Relaxed structures: Fm-3m Pt(110) on Pbcn Mo2C(101)

8 cells of Pt(110) on 2 of Mo2C(101), with [3-3-2] along [1-1-1]; the film is strained by +1.0% and −4.0% in the plane and +2.8% along its normal. The learned potential PET-MAD placed the film on the substrate, for up to three pairs of terminations. DFT then relaxed up to 6 Å on each side of the interface, with the rest of the substrate held and the rest of the film rigid, and the same atoms of each slab alone.

The interface (C28Mo56Pt72), relaxed in r2SCAN+rVV10:
156
Lattice="6.0462 7.0287 0 -6.0462 7.0287 0 0 0 38.4" pbc="T T F"
C -2.142 8.5 7.14
C 3.904 8.5 7.14
Mo -0.73 2.897 7.311
C -0.682 4.933 7.349
Mo -0.73 9.925 7.311
C -0.682 11.961 7.349
Mo -0.766 6.962 7.684
Mo 5.28 6.962 7.684
Mo -3.564 7.22 7.826
Mo 2.482 7.22 7.826
Mo -2.325 4.948 8.75
Mo 3.721 4.948 8.75
C 2.249 3.489 8.95
Mo 0.752 4.888 8.877
C 2.249 10.518 8.95
Mo 0.752 11.917 8.877
C -5.286 6.982 9.042
C 0.76 6.982 9.042
Mo 0.732 2.062 9.26
Mo -2.307 9.091 9.257
Mo 0.732 9.091 9.26
Mo 3.739 9.091 9.257
Mo -3.772 6.817 10.494
Mo -0.761 6.837 10.525
Mo 2.274 6.817 10.494
Mo 5.285 6.837 10.525
C -0.757 1.879 10.762
C -2.269 5.366 10.775
C 3.777 5.366 10.775
C -0.757 8.908 10.762
Mo -0.702 3.959 11.028
Mo -0.702 10.988 11.028
Mo 2.293 3.913 11.101
Mo 2.293 10.941 11.101
Mo -2.286 8.772 12.225
Mo 3.76 8.772 12.225
Mo 0.737 1.71 12.262
Mo 0.737 8.739 12.262
C 0.74 3.792 12.522
C -3.763 7.306 12.522
C 2.284 7.306 12.522
C 0.74 10.821 12.522
Mo -2.286 5.84 12.82
Mo 3.76 5.84 12.82
Mo 0.737 5.874 12.783
Mo 0.737 12.902 12.783
Mo 2.282 3.633 13.935
Mo -0.743 3.624 14.015
Mo -0.712 10.66 14.016
Mo 2.281 10.698 14.009
C -2.273 9.225 14.23
C -0.767 5.702 14.286
C 3.781 9.229 14.294
C -0.726 12.752 14.258
Mo -0.747 7.783 14.514
Mo -3.769 7.761 14.6
Mo 2.255 7.815 14.552
Mo 5.336 7.805 14.57
Mo 0.725 5.589 15.737
Mo 3.757 5.632 15.654
Mo -2.289 5.588 15.781
Mo 0.722 12.592 15.769
C 2.278 4.141 15.882
C 0.695 7.662 16.018
C -5.233 7.621 16.124
C 2.251 11.165 16.12
Mo -2.265 9.71 16.234
Mo 0.741 2.678 16.262
Mo 0.677 9.752 16.26
Mo 3.72 9.657 16.359
Mo 2.35 7.483 17.271
Mo -0.876 7.544 17.445
Mo 5.284 7.522 17.498
Mo -3.664 7.497 17.648
Mo -0.796 11.707 17.774
C -0.822 2.517 17.883
Mo -0.724 4.543 17.896
Mo 2.382 4.577 17.857
C 3.779 6.113 17.877
C -0.661 9.6 17.851
C -2.24 6.003 17.986
Mo -3.642 4.53 18.2
Pt 0.939 2.369 19.025
Mo -2.417 9.505 18.991
Pt 0.836 6.261 19.111
Pt 0.647 13.131 19.433
Mo -2.061 2.742 19.678
Pt 3.44 7.129 19.727
Pt 0.188 10.44 19.765
Pt -1.731 5.562 20.103
Pt -0.694 7.999 20.312
Pt 2.393 4.423 20.381
Pt -3.494 7.62 20.508
Pt -0.464 0.99 21.119
Pt 2.248 11.417 21.132
Pt 1.808 8.761 21.173
Pt -0.029 3.644 21.27
Pt -1.245 12.389 21.319
Pt -2.112 9.77 21.625
Pt 0.874 6.243 21.699
Pt -2.136 2.713 22.607
Pt -5.056 6.251 22.638
Pt 3.29 7.091 22.731
Pt 1.592 1.86 22.752
Pt -1.516 5.401 22.779
Pt 0.248 10.597 22.759
Pt 2.419 4.482 23.011
Pt -0.643 7.998 22.989
Pt -0.596 0.973 24.143
Pt 0.068 3.596 24.198
Pt -3.634 4.476 24.172
Pt -2.965 7.12 24.176
Pt 1.761 8.863 24.169
Pt -1.279 12.401 24.207
Pt 0.896 6.242 24.322
Pt -2.117 9.756 24.317
Pt -2.117 2.731 25.672
Pt 2.417 4.488 25.672
Pt -1.361 5.367 25.672
Pt -5.14 6.245 25.672
Pt 3.173 7.124 25.672
Pt -0.606 8.003 25.672
Pt -4.385 8.881 25.672
Pt 0.15 10.638 25.672
Pt -0.605 0.974 27.078
Pt 0.151 3.61 27.078
Pt -3.628 4.488 27.078
Pt 0.906 6.245 27.078
Pt -2.873 7.124 27.078
Pt 1.662 8.881 27.078
Pt -2.117 9.76 27.078
Pt -1.361 12.396 27.078
Pt -2.117 2.731 28.514
Pt 2.417 4.488 28.514
Pt -1.362 5.367 28.514
Pt -5.141 6.246 28.514
Pt 3.173 7.124 28.514
Pt -0.606 8.003 28.514
Pt -4.385 8.881 28.514
Pt 0.15 10.639 28.514
Pt -0.61 0.975 30.009
Pt 0.146 3.611 30.009
Pt -3.633 4.489 30.009
Pt 0.902 6.247 30.009
Pt -2.877 7.125 30.009
Pt 1.658 8.882 30.009
Pt -2.121 9.761 30.009
Pt -1.365 12.397 30.009
Pt -2.121 2.733 31.268
Pt 2.414 4.49 31.268
Pt -1.365 5.368 31.268
Pt -5.144 6.247 31.268
Pt 3.17 7.125 31.268
Pt -0.609 8.004 31.268
Pt -4.388 8.883 31.268
Pt 0.147 10.64 31.268

The strained slab of Fm-3m Pt(110) alone (Pt72), relaxed in r2SCAN+rVV10:
72
Lattice="6.0462 7.0287 0 -6.0462 7.0287 0 0 0 25.6" pbc="T T F"
Pt -2.114 2.733 7.243
Pt 2.421 4.49 7.243
Pt -1.358 5.369 7.243
Pt -5.137 6.247 7.243
Pt 3.177 7.126 7.243
Pt -0.602 8.004 7.243
Pt -4.381 8.883 7.243
Pt 0.154 10.64 7.243
Pt -0.602 0.975 8.476
Pt 0.153 3.611 8.476
Pt -3.625 4.489 8.476
Pt 0.909 6.247 8.476
Pt -2.87 7.125 8.476
Pt 1.665 8.883 8.476
Pt -2.114 9.761 8.476
Pt -1.358 12.397 8.476
Pt -2.115 2.732 9.986
Pt 2.42 4.489 9.986
Pt -1.359 5.367 9.986
Pt -5.138 6.246 9.986
Pt 3.176 7.125 9.986
Pt -0.603 8.003 9.986
Pt -4.382 8.882 9.986
Pt 0.153 10.639 9.986
Pt -0.603 0.975 11.369
Pt 0.153 3.61 11.369
Pt -3.626 4.489 11.369
Pt 0.909 6.246 11.369
Pt -2.87 7.125 11.369
Pt 1.665 8.882 11.369
Pt -2.114 9.761 11.369
Pt -1.359 12.396 11.369
Pt -2.113 2.733 12.804
Pt 2.421 4.49 12.804
Pt -1.358 5.368 12.804
Pt -5.137 6.247 12.804
Pt 3.177 7.125 12.804
Pt -0.602 8.004 12.804
Pt -4.381 8.883 12.804
Pt 0.154 10.64 12.804
Pt -0.601 0.975 14.211
Pt 0.154 3.611 14.211
Pt -3.624 4.49 14.211
Pt 0.91 6.247 14.211
Pt -2.869 7.126 14.211
Pt 1.666 8.883 14.211
Pt -2.113 9.761 14.211
Pt -1.357 12.397 14.211
Pt -2.114 2.733 15.647
Pt 2.421 4.49 15.647
Pt -1.358 5.369 15.647
Pt -5.137 6.247 15.647
Pt 3.177 7.126 15.647
Pt -0.602 8.004 15.647
Pt -4.381 8.883 15.647
Pt 0.154 10.64 15.647
Pt -0.606 0.977 17.142
Pt 0.15 3.612 17.142
Pt -3.629 4.491 17.142
Pt 0.906 6.248 17.142
Pt -2.873 7.127 17.142
Pt 1.662 8.884 17.142
Pt -2.117 9.762 17.142
Pt -1.361 12.398 17.142
Pt -2.117 2.734 18.401
Pt 2.418 4.491 18.401
Pt -1.361 5.37 18.401
Pt -5.14 6.248 18.401
Pt 3.174 7.127 18.401
Pt -0.605 8.005 18.401
Pt -4.384 8.884 18.401
Pt 0.151 10.641 18.401

The interface (C28Mo56Pt72), relaxed in r2SCAN+rVV10:
156
Lattice="6.0462 7.0287 0 -6.0462 7.0287 0 0 0 38.4" pbc="T T F"
C -2.17 8.551 7.186
C 3.876 8.551 7.186
Mo 2.272 2.809 7.33
Mo 2.272 9.838 7.33
Mo -0.677 2.997 7.406
Mo -0.677 10.025 7.406
C -0.713 5.011 7.459
C -0.713 12.04 7.459
Mo -0.863 7.04 7.848
Mo 5.183 7.04 7.848
Mo -3.642 7.233 7.97
Mo 2.405 7.233 7.97
Mo -2.313 4.959 8.871
Mo 3.733 4.959 8.871
Mo 0.727 4.918 8.987
Mo 0.727 11.947 8.987
C 2.268 3.468 9.204
C -5.32 6.984 9.206
C 0.726 6.984 9.206
C 2.268 10.497 9.204
Mo 0.693 2.04 9.443
Mo 0.693 9.069 9.443
Mo -2.253 9.009 9.479
Mo 3.794 9.009 9.479
Mo -3.767 6.823 10.663
Mo -0.76 6.833 10.699
Mo 2.279 6.823 10.663
Mo 5.286 6.833 10.699
C -2.28 5.369 10.929
C 3.767 5.369 10.929
C -0.75 1.877 10.976
C -0.75 8.906 10.976
Mo -0.728 3.964 11.224
Mo -0.728 10.993 11.224
Mo 2.281 3.92 11.251
Mo 2.281 10.949 11.251
Mo 0.737 1.71 12.437
Mo 0.737 8.739 12.437
Mo -2.286 8.772 12.4
Mo 3.76 8.772 12.4
C 0.74 3.792 12.698
C -3.763 7.306 12.698
C 2.284 7.306 12.698
C 0.74 10.821 12.698
Mo -2.286 5.84 12.995
Mo 3.76 5.84 12.995
Mo 0.737 5.874 12.959
Mo 0.737 12.902 12.959
Mo 2.285 10.681 14.135
Mo -0.714 3.633 14.194
Mo 2.273 3.682 14.179
Mo -0.736 10.662 14.188
C -0.729 5.723 14.422
C 3.765 9.22 14.403
C -0.751 12.736 14.447
C -2.283 9.245 14.483
Mo -3.774 7.788 14.727
Mo -0.727 7.809 14.708
Mo 5.307 7.779 14.69
Mo 2.28 7.738 14.771
Mo -2.288 5.564 15.835
Mo 0.742 5.582 15.909
Mo 3.754 5.556 15.916
Mo 0.755 12.595 15.911
C -5.286 7.635 16.191
C 2.285 11.152 16.169
C 2.252 4.134 16.329
C 0.734 7.641 16.255
Mo -2.269 2.643 16.409
Mo 0.737 2.691 16.418
Mo 0.762 9.722 16.41
Mo -2.303 9.708 16.525
Mo -3.612 7.432 17.492
Mo 5.213 7.502 17.518
Mo -0.882 7.549 17.631
Mo 2.255 7.487 17.713
C -0.681 2.515 17.904
C -2.227 5.962 17.947
C -0.705 9.607 17.908
Mo -0.691 4.582 17.973
C 3.762 6.041 17.991
Mo -3.701 4.585 18.209
Mo -0.721 11.597 18.174
Mo 2.079 4.885 18.35
Pt 3.762 9.287 19.11
Pt 0.882 9.365 19.221
Pt -5.198 6.442 19.284
Pt 0.396 6.562 19.648
Pt -3.136 8.123 19.914
Pt 4.188 6.415 19.966
Pt -2.509 10.646 20.003
Pt -0.741 4.035 20.423
Pt -3.403 4.049 20.709
Pt -0.12 11.545 21.086
Pt 2.483 8.159 21.161
Pt -0.886 8.833 21.218
Pt -1.864 6.265 21.348
Pt 1.291 2.782 21.406
Pt 1.984 5.393 21.383
Pt -5.603 7.303 21.578
Pt -1.24 2.065 22.511
Pt 4.238 6.357 22.705
Pt 1.181 9.85 22.737
Pt -2.43 10.694 22.747
Pt -4.088 5.452 22.807
Pt 0.507 7.175 22.773
Pt -3.235 8.067 22.769
Pt -0.265 4.585 22.906
Pt -2.569 3.687 24.13
Pt 2.756 8.117 24.132
Pt 1.25 2.784 24.184
Pt 2.056 5.451 24.197
Pt -1.807 6.315 24.218
Pt -5.624 7.249 24.218
Pt -1.016 8.934 24.177
Pt -0.284 11.611 24.162
Pt -1.03 1.937 25.619
Pt -0.274 4.572 25.619
Pt -4.053 5.451 25.619
Pt 4.261 6.33 25.619
Pt 0.482 7.208 25.619
Pt -3.297 8.087 25.619
Pt 1.237 9.844 25.619
Pt -2.541 10.722 25.619
Pt 1.238 2.815 27.026
Pt -2.541 3.694 27.026
Pt 1.994 5.451 27.026
Pt -1.785 6.329 27.026
Pt -5.564 7.208 27.026
Pt 2.75 8.087 27.026
Pt -1.029 8.965 27.026
Pt -0.273 11.601 27.026
Pt -1.03 1.937 28.462
Pt -0.274 4.572 28.462
Pt -4.053 5.451 28.462
Pt 4.261 6.33 28.462
Pt 0.482 7.208 28.462
Pt -3.297 8.087 28.462
Pt 1.237 9.844 28.462
Pt -2.542 10.723 28.462
Pt 1.234 2.816 29.957
Pt -2.545 3.695 29.957
Pt 1.989 5.452 29.957
Pt -1.79 6.331 29.957
Pt -5.568 7.209 29.957
Pt 2.745 8.088 29.957
Pt -1.034 8.966 29.957
Pt -0.278 11.602 29.957
Pt -1.033 1.938 31.216
Pt -0.277 4.574 31.216
Pt -4.056 5.452 31.216
Pt 4.257 6.331 31.216
Pt 0.478 7.21 31.216
Pt -3.3 8.088 31.216
Pt 1.234 9.845 31.216
Pt -2.545 10.724 31.216

The interface (C28Mo56Pt72), relaxed in r2SCAN+rVV10:
156
Lattice="6.0462 7.0287 0 -6.0462 7.0287 0 0 0 38.4" pbc="T T F"
Mo -2.553 5.167 7.035
Mo 3.493 5.167 7.035
Mo 2.345 3.003 7.84
C -0.711 5.082 7.844
C -2.245 8.597 7.826
C 3.801 8.597 7.826
Mo 2.345 10.032 7.84
C -0.711 12.111 7.844
Mo -0.698 2.973 7.926
Mo -0.698 10.002 7.926
Mo -3.634 7.131 8.396
Mo -0.861 7.107 8.41
Mo 2.413 7.131 8.396
Mo 5.185 7.107 8.41
Mo 0.67 4.881 9.424
Mo 0.67 11.909 9.424
Mo -2.255 4.874 9.51
Mo 3.791 4.874 9.51
C -5.281 6.957 9.711
C 0.766 6.957 9.711
C 2.231 3.448 9.8
C 2.231 10.476 9.8
Mo 0.66 2.024 9.979
Mo 0.66 9.053 9.979
Mo -2.287 9.006 10.063
Mo 3.759 9.006 10.063
Mo -3.767 6.833 11.199
Mo -0.728 6.814 11.224
Mo 2.279 6.833 11.199
Mo 5.319 6.814 11.224
C -0.75 1.864 11.522
C -2.28 5.397 11.537
C 3.766 5.397 11.537
C -0.75 8.893 11.522
Mo 2.284 3.93 11.819
Mo -0.743 3.953 11.789
Mo -0.743 10.982 11.789
Mo 2.284 10.958 11.819
Mo 0.737 1.71 12.995
Mo 0.737 8.739 12.995
Mo -2.286 8.772 12.958
Mo 3.76 8.772 12.958
C 0.74 3.792 13.255
C -3.763 7.306 13.255
C 2.284 7.306 13.255
C 0.74 10.821 13.255
Mo -2.291 5.856 13.537
Mo 0.748 5.876 13.506
Mo 0.738 12.91 13.527
Mo 3.775 5.844 13.593
Mo -0.71 3.634 14.749
Mo 2.329 3.703 14.682
Mo 2.325 10.68 14.669
Mo -0.705 10.678 14.761
C -0.748 5.729 14.96
C -2.265 9.248 15.019
C 3.789 9.22 15.009
C -0.699 12.74 15.071
Mo -0.705 7.835 15.24
Mo -3.78 7.811 15.297
Mo 2.291 7.765 15.289
Mo 5.33 7.793 15.298
Mo -2.343 5.582 16.359
Mo 0.732 5.555 16.433
Mo 3.789 5.606 16.562
Mo 0.739 12.551 16.595
C 2.288 11.159 16.703
C 2.273 4.136 16.787
C -5.253 7.616 16.796
C 0.735 7.625 16.755
Mo 0.772 2.704 16.976
Mo -2.31 9.699 17.07
Mo 0.861 9.716 17.101
Mo 3.724 9.665 17.077
Mo -3.596 7.545 18.088
Mo -0.848 7.483 18.087
Mo 2.371 7.538 18.05
Mo 5.261 7.574 18.166
Mo -0.874 4.692 18.41
C -0.702 9.668 18.369
C -0.675 2.604 18.458
C -2.456 5.95 18.455
C 3.975 5.879 18.681
Pt 2.114 4.851 18.783
Mo -0.508 11.665 18.924
Pt 2.571 9.624 19.628
Pt -3.974 5.25 19.694
Pt 0.423 3.234 20.111
Pt -1.456 9.086 20.093
Pt -4.95 7.748 20.18
Pt -0.27 6.249 20.331
Pt 3.502 7.017 20.32
Pt 0.539 10.512 21.217
Pt -1.909 4.324 21.327
Pt -0.339 12.96 21.365
Pt 1.926 5.186 21.528
Pt -2.599 7.005 21.476
Pt 1.278 7.959 21.501
Pt -1.107 1.703 21.627
Pt -3.459 9.631 21.597
Pt -4.127 5.21 22.843
Pt -1.044 8.796 22.831
Pt -1.833 11.377 22.842
Pt 2.707 9.674 22.906
Pt 0.35 3.495 22.963
Pt -0.37 6.145 22.977
Pt 3.441 6.973 22.998
Pt -4.895 7.811 22.958
Pt -1.882 4.376 24.329
Pt 1.913 5.229 24.34
Pt -2.627 7.007 24.325
Pt 1.173 7.897 24.343
Pt -3.338 9.638 24.342
Pt 0.415 10.507 24.287
Pt -0.344 13.105 24.316
Pt -1.091 1.714 24.388
Pt 0.411 3.478 25.777
Pt -4.124 5.235 25.777
Pt -0.345 6.114 25.777
Pt 3.434 6.993 25.777
Pt -4.88 7.871 25.777
Pt -1.101 8.75 25.777
Pt 2.678 9.628 25.777
Pt -1.856 11.386 25.777
Pt -1.101 1.721 27.184
Pt -1.857 4.357 27.184
Pt 1.922 5.235 27.184
Pt -2.613 6.993 27.184
Pt 1.166 7.871 27.184
Pt -3.369 9.628 27.184
Pt 0.41 10.507 27.184
Pt -0.345 13.143 27.184
Pt 0.411 3.478 28.62
Pt -4.124 5.236 28.62
Pt -0.345 6.114 28.62
Pt 3.434 6.993 28.62
Pt -4.879 7.871 28.62
Pt -1.1 8.75 28.62
Pt 2.678 9.629 28.62
Pt -1.856 11.386 28.62
Pt -1.097 1.722 30.115
Pt -1.853 4.358 30.115
Pt 1.926 5.237 30.115
Pt -2.608 6.994 30.115
Pt 1.171 7.872 30.115
Pt -3.364 9.63 30.115
Pt 0.415 10.508 30.115
Pt -0.341 13.144 30.115
Pt 0.414 3.48 31.374
Pt -4.12 5.237 31.374
Pt -0.341 6.115 31.374
Pt 3.438 6.994 31.374
Pt -4.876 7.873 31.374
Pt -1.097 8.751 31.374
Pt 2.682 9.63 31.374
Pt -1.853 11.387 31.374
